Relaxed point defects in TiNb2C2 (C2/c)

Each is one defect in a periodic cell, named by the atoms that it adds and removes. Nearby atoms may have rearranged, and its site needn't be the most stable one. Unless it was free, the lattice is the bulk crystal's, which may come from another functional.

O in place of one C atom (C23Nb24OTi12), relaxed in r2SCAN:
60
Lattice="-3.4827 0 10.177 -9.8015 -4.7149 5.1083 19.6031 0 -10.2166" pbc="T T T"
Ti 12.929 -0.657 -6.389
C 11.175 -0.805 -5.119
Ti 9.36 -4.065 -3.82
Nb 12.101 -2.321 -3.828
Nb 9.369 -0.669 -3.835
Nb 14.751 -0.651 -3.847
C 7.623 -3.928 -2.574
C 7.56 -0.779 -2.551
C 12.938 -0.786 -2.568
Nb 5.815 -4.06 -1.293
Nb 3.125 -2.374 -1.275
Nb 8.486 -2.366 -1.282
Ti 5.808 -0.636 -1.281
Ti 11.185 -0.646 -1.3
C 4.013 -3.941 -0.005
C 9.379 -3.927 -0.014
C 4.068 -0.779 -0.02
C 9.435 -0.774 -0.031
Nb 4.945 -2.338 1.249
Nb 10.319 -2.331 1.241
Nb 13.007 -0.653 1.233
Ti 2.25 -4.055 1.256
Ti 7.63 -4.059 1.254
Nb -0.428 -2.341 1.273
Nb 2.279 -0.712 1.292
Nb 7.635 -0.654 1.258
C 0.5 -3.939 2.534
C 5.878 -3.923 2.524
C 0.443 -0.767 2.543
C 5.825 -0.78 2.541
C 11.201 -0.781 2.522
C -4.885 -3.925 2.561
Nb 6.743 -2.34 3.748
Nb -6.664 -4.053 3.837
Nb -1.305 -4.057 3.818
Nb 4.067 -4.06 3.798
Nb -3.98 -2.367 3.827
Nb 1.376 -2.363 3.801
Ti -1.3 -0.638 3.819
Ti 4.06 -0.648 3.801
O -8.527 -3.968 5.116
C -3.106 -3.926 5.107
C 2.266 -3.927 5.08
C -3.053 -0.777 5.085
C 2.312 -0.773 5.074
Ti -4.854 -4.076 6.378
Ti 0.518 -4.063 6.354
Nb -2.171 -2.334 6.37
Nb 3.183 -2.333 6.352
Nb 0.505 -0.642 6.363
C -6.608 -3.927 7.638
C -1.235 -3.932 7.622
C -1.296 -0.772 7.649
Nb -3.035 -4.05 8.919
Nb -8.416 -4.046 8.914
Nb -5.712 -2.374 8.913
Ti -3.041 -0.664 8.903
C -4.851 -3.943 10.195
C -4.781 -0.768 10.175
Ti -6.607 -4.063 11.463

N in place of one C atom (C23NNb24Ti12), relaxed in r2SCAN:
60
Lattice="-3.4827 0 10.177 -9.8015 -4.7149 5.1083 19.6031 0 -10.2166" pbc="T T T"
Ti 12.926 -0.652 -6.39
N 11.099 -3.947 -5.106
C 11.171 -0.792 -5.12
Nb 12.062 -2.345 -3.852
Nb 14.742 -0.656 -3.85
Ti 9.377 -4.066 -3.841
Nb 9.363 -0.663 -3.835
C 7.62 -3.931 -2.575
C 7.557 -0.78 -2.551
C 12.933 -0.789 -2.571
Nb 5.811 -4.059 -1.289
Nb 3.114 -2.376 -1.272
Nb 8.491 -2.373 -1.289
Ti 11.182 -0.65 -1.302
Ti 5.802 -0.642 -1.282
C 4.006 -3.937 -0.004
C 9.377 -3.933 -0.015
C 4.058 -0.783 -0.017
C 9.43 -0.779 -0.031
Nb 10.314 -2.338 1.244
Nb 13.005 -0.653 1.234
Ti 2.249 -4.071 1.261
Ti 7.625 -4.065 1.251
Nb -0.427 -2.342 1.267
Nb 4.934 -2.341 1.261
Nb 2.252 -0.657 1.264
Nb 7.627 -0.657 1.256
C 0.498 -3.937 2.532
C 5.874 -3.931 2.523
C 0.445 -0.776 2.544
C 5.821 -0.787 2.541
C 11.197 -0.781 2.521
C -4.884 -3.93 2.554
Nb -6.685 -4.055 3.841
Nb -1.307 -4.06 3.817
Nb 4.063 -4.064 3.797
Nb -3.99 -2.372 3.824
Nb 1.383 -2.372 3.802
Nb 6.753 -2.371 3.79
Ti -1.303 -0.643 3.813
Ti 4.063 -0.649 3.803
C -3.111 -3.933 5.103
C 2.263 -3.933 5.083
C -3.056 -0.779 5.083
C 2.311 -0.779 5.073
Nb 3.192 -2.338 6.349
Ti -4.861 -4.074 6.373
Ti 0.512 -4.066 6.352
Nb -2.183 -2.339 6.368
Nb 0.504 -0.65 6.361
C -6.614 -3.932 7.635
C -1.242 -3.934 7.622
C -1.3 -0.777 7.643
Nb -8.42 -4.056 8.918
Nb -3.045 -4.063 8.91
Nb -5.723 -2.376 8.905
Ti -3.037 -0.63 8.917
C -4.854 -3.938 10.191
C -4.791 -0.777 10.17
Ti -6.608 -4.066 11.459

H in place of one C atom (C23HNb24Ti12), relaxed in r2SCAN:
60
Lattice="-3.4827 0 10.177 -9.8015 -4.7149 5.1083 19.6031 0 -10.2166" pbc="T T T"
Ti 12.924 -0.648 -6.383
C 11.178 -0.795 -5.119
Ti 9.339 -4.041 -3.812
Nb 12.117 -2.322 -3.841
Nb 9.379 -0.682 -3.844
Nb 14.758 -0.65 -3.828
C 7.619 -3.929 -2.574
C 7.558 -0.774 -2.556
C 12.94 -0.777 -2.562
Nb 5.812 -4.068 -1.291
Nb 3.157 -2.364 -1.3
Nb 8.473 -2.359 -1.275
Ti 5.799 -0.624 -1.284
Ti 11.19 -0.637 -1.298
C 4.016 -3.938 -0.003
C 9.38 -3.919 -0.02
C 4.063 -0.78 -0.018
C 9.432 -0.769 -0.036
Nb 4.963 -2.34 1.237
Nb 12.999 -0.656 1.241
Ti 2.256 -4.058 1.263
Ti 7.628 -4.069 1.271
Nb -0.444 -2.333 1.282
Nb 10.294 -2.331 1.256
Nb 2.282 -0.733 1.287
Nb 7.632 -0.642 1.25
C 0.502 -3.941 2.533
C 5.879 -3.921 2.523
C 0.442 -0.765 2.54
C 5.833 -0.78 2.542
C 11.193 -0.781 2.527
C -4.903 -3.922 2.569
Nb 6.769 -2.341 3.728
Nb -1.311 -4.052 3.806
Nb 4.096 -4.051 3.82
Nb -4 -2.365 3.843
Nb 1.362 -2.356 3.809
Ti -1.302 -0.631 3.818
Ti 4.061 -0.647 3.8
Nb -6.708 -4.036 3.851
H -8.423 -4.011 5.141
C -3.111 -3.924 5.106
C 2.268 -3.924 5.077
C -3.055 -0.777 5.088
C 2.304 -0.761 5.071
Nb -2.141 -2.337 6.345
Ti -4.87 -4.083 6.374
Ti 0.519 -4.068 6.355
Nb 3.166 -2.33 6.358
Nb 0.511 -0.624 6.359
C -6.605 -3.931 7.636
C -1.232 -3.931 7.62
C -1.289 -0.776 7.642
Nb -8.417 -4.043 8.89
Nb -3.034 -4.045 8.918
Nb -5.734 -2.371 8.928
Ti -3.064 -0.774 8.866
C -4.852 -3.948 10.196
C -4.784 -0.766 10.182
Ti -6.602 -4.057 11.465

Cl in place of one C atom (C23ClNb24Ti12), relaxed in r2SCAN:
60
Lattice="-3.4827 0 10.177 -9.8015 -4.7149 5.1083 19.6031 0 -10.2166" pbc="T T T"
Ti 12.917 -0.652 -6.388
Cl 11.077 -3.96 -5.081
C 11.171 -0.787 -5.123
Nb 9.372 -0.667 -3.844
Nb 14.75 -0.656 -3.837
Ti 9.231 -4.083 -3.725
Nb 12.165 -2.237 -3.746
C 7.568 -0.792 -2.562
C 7.566 -3.939 -2.534
C 12.947 -0.736 -2.531
Nb 5.797 -4.08 -1.284
Nb 3.169 -2.38 -1.314
Nb 8.467 -2.371 -1.268
Ti 5.835 -0.645 -1.294
Ti 11.179 -0.637 -1.289
C 4.004 -3.947 -0.005
C 9.374 -3.927 -0.017
C 4.083 -0.775 -0.034
C 9.433 -0.785 -0.034
C 14.795 -0.767 -0.029
Nb 4.964 -2.34 1.211
Nb 10.329 -2.338 1.227
Nb 12.974 -0.663 1.241
Nb 7.635 -0.647 1.242
Ti 7.633 -4.061 1.25
Ti 2.243 -4.017 1.257
Nb -0.478 -2.348 1.305
Nb 2.362 -0.872 1.406
C -4.841 -3.936 2.526
C 0.494 -3.945 2.535
C 5.867 -3.916 2.511
C 11.182 -0.793 2.528
C 5.807 -0.727 2.502
C 0.428 -0.779 2.56
Nb 6.698 -2.244 3.645
Nb -6.573 -4.071 3.759
Nb -1.305 -4.07 3.813
Nb 4.065 -4.025 3.817
Nb -3.956 -2.374 3.807
Nb 1.333 -2.368 3.83
Ti -1.318 -0.65 3.845
Ti 4.05 -0.649 3.79
C -3.103 -3.923 5.095
C 2.251 -3.928 5.087
C -3.065 -0.787 5.09
C 2.316 -0.78 5.065
Nb -2.133 -2.339 6.337
Nb 0.513 -0.651 6.337
Ti 0.51 -4.077 6.354
Ti -4.85 -4.046 6.357
Nb 3.147 -2.34 6.368
C -6.605 -3.926 7.643
C -1.233 -3.937 7.615
C -1.286 -0.783 7.631
Ti -3.126 -0.827 8.785
Nb -8.427 -4.047 8.912
Nb -3.038 -4.002 8.91
Nb -5.742 -2.37 8.949
C -4.851 -3.95 10.193
Ti -6.601 -4.08 11.451

S in place of one C atom (C23Nb24STi12), relaxed in r2SCAN:
60
Lattice="-3.4827 0 10.177 -9.8015 -4.7149 5.1083 19.6031 0 -10.2166" pbc="T T T"
Ti 12.916 -0.646 -6.388
S 11.085 -3.925 -5.094
C 11.171 -0.756 -5.124
Nb 12.137 -2.258 -3.757
Nb 9.372 -0.659 -3.841
Nb 14.739 -0.657 -3.848
Ti 9.257 -4.094 -3.74
C 7.569 -0.794 -2.559
C 7.572 -3.942 -2.538
C 12.945 -0.736 -2.534
Nb 5.798 -4.079 -1.284
Nb 3.154 -2.383 -1.303
Nb 8.475 -2.378 -1.274
Ti 5.833 -0.651 -1.293
Ti 11.179 -0.64 -1.29
C 4.001 -3.94 -0.003
C 9.374 -3.934 -0.014
C 4.084 -0.784 -0.03
C 9.434 -0.789 -0.032
C 14.79 -0.777 -0.032
Ti 7.633 -4.067 1.244
Nb 4.961 -2.34 1.22
Nb 10.325 -2.345 1.233
Nb 12.977 -0.665 1.242
Nb 7.634 -0.65 1.243
Ti 2.248 -4.025 1.266
Nb -0.463 -2.35 1.298
Nb 2.333 -0.782 1.371
C -4.841 -3.941 2.524
C 0.497 -3.94 2.535
C 5.863 -3.925 2.502
C 11.183 -0.794 2.527
C 5.807 -0.729 2.505
C 0.433 -0.788 2.569
Nb 6.696 -2.265 3.667
Nb -6.592 -4.087 3.772
Nb -1.303 -4.073 3.814
Nb 4.064 -4.03 3.817
Nb -3.967 -2.38 3.807
Nb 1.344 -2.374 3.833
Ti -1.316 -0.655 3.84
Ti 4.064 -0.646 3.805
C -3.103 -3.928 5.09
C 2.253 -3.932 5.093
C -3.066 -0.789 5.086
C 2.321 -0.784 5.067
Nb -2.143 -2.343 6.337
Nb 0.516 -0.66 6.339
Ti 0.51 -4.08 6.354
Ti -4.85 -4.045 6.354
Nb 3.163 -2.344 6.365
C -1.234 -3.935 7.614
C -1.287 -0.791 7.624
C -6.6 -3.93 7.653
Ti -3.113 -0.761 8.804
Nb -8.426 -4.052 8.923
Nb -3.042 -4.009 8.903
Nb -5.744 -2.37 8.942
C -4.848 -3.94 10.192
Ti -6.6 -4.08 11.452
